Relaxed structures from a DFT study of the reaction IrCl(CO)2* → IrCl(CO)* + CO* on Ir(111) precovered with 3.9 CO per nm²

They can include metastable forms and reference structures, such as a clean host or a free molecule. Learned potentials proposed many of the starting structures, and made any amorphous part.

A slab (C4Ir96O4), relaxed in rev-vdW-DF2 with the first 64 atoms held:
104
Lattice="10.9144 0 0 -5.4572 9.4522 0 0 0 30" pbc="T T F"
Ir 1.364 0.788 6
Ir 4.093 0.788 6
Ir 6.822 0.788 6
Ir 9.55 0.788 6
Ir 0 3.151 6
Ir 2.729 3.151 6
Ir 5.457 3.151 6
Ir 8.186 3.151 6
Ir -1.364 5.514 6
Ir 1.364 5.514 6
Ir 4.093 5.514 6
Ir 6.822 5.514 6
Ir -2.729 7.877 6
Ir 0 7.877 6
Ir 2.729 7.877 6
Ir 5.457 7.877 6
Ir 0 0 8.228
Ir 2.729 0 8.228
Ir 5.457 0 8.228
Ir 8.186 0 8.228
Ir -1.364 2.363 8.228
Ir 1.364 2.363 8.228
Ir 4.093 2.363 8.228
Ir 6.822 2.363 8.228
Ir -2.729 4.726 8.228
Ir 0 4.726 8.228
Ir 2.729 4.726 8.228
Ir 5.457 4.726 8.228
Ir -4.093 7.089 8.228
Ir -1.364 7.089 8.228
Ir 1.364 7.089 8.228
Ir 4.093 7.089 8.228
Ir 0 1.575 10.456
Ir 2.729 1.575 10.456
Ir 5.457 1.575 10.456
Ir 8.186 1.575 10.456
Ir -1.364 3.938 10.456
Ir 1.364 3.938 10.456
Ir 4.093 3.938 10.456
Ir 6.822 3.938 10.456
Ir -2.729 6.301 10.456
Ir 0 6.301 10.456
Ir 2.729 6.301 10.456
Ir 5.457 6.301 10.456
Ir -4.093 8.665 10.456
Ir -1.364 8.665 10.456
Ir 1.364 8.665 10.456
Ir 4.093 8.665 10.456
Ir 1.364 0.788 12.684
Ir 4.093 0.788 12.684
Ir 6.822 0.788 12.684
Ir 9.55 0.788 12.684
Ir 0 3.151 12.684
Ir 2.729 3.151 12.684
Ir 5.457 3.151 12.684
Ir 8.186 3.151 12.684
Ir -1.364 5.514 12.684
Ir 1.364 5.514 12.684
Ir 4.093 5.514 12.684
Ir 6.822 5.514 12.684
Ir -2.729 7.877 12.684
Ir 0 7.877 12.684
Ir 2.729 7.877 12.684
Ir 5.457 7.877 12.684
Ir 5.454 0.003 14.933
Ir 8.194 0 14.909
Ir 1.37 2.35 14.899
Ir 4.113 2.341 14.907
Ir 6.825 2.347 14.903
Ir -1.364 2.369 14.907
Ir -2.712 4.718 14.907
Ir -0.014 4.718 14.905
Ir 2.732 4.726 14.896
Ir 5.463 4.721 14.894
Ir -4.086 7.091 14.888
Ir -1.356 7.094 14.902
Ir 1.363 7.095 14.893
Ir 4.098 7.108 14.906
Ir -2.707 9.446 14.908
Ir 5.449 9.447 14.909
Ir 0.03 1.57 17.063
Ir 2.713 1.586 17.071
Ir 8.203 1.571 17.059
Ir 1.397 3.93 17.07
Ir 4.09 3.955 17.064
Ir 6.819 3.954 17.058
Ir -2.746 6.297 17.063
Ir 0.035 6.288 17.06
Ir 2.73 6.28 17.065
Ir 5.477 6.279 17.067
Ir 1.389 8.63 17.07
Ir -4.085 8.652 17.062
Ir 5.475 1.598 17.29
Ir -1.351 3.934 17.302
Ir -1.368 8.633 17.294
Ir 4.105 8.65 17.311
C 5.604 1.736 19.128
C -1.357 3.922 19.147
C -1.438 8.485 19.133
C 4.107 8.668 19.155
O 5.694 1.826 20.277
O -1.362 3.912 20.302
O -1.48 8.388 20.283
O 4.109 8.678 20.311
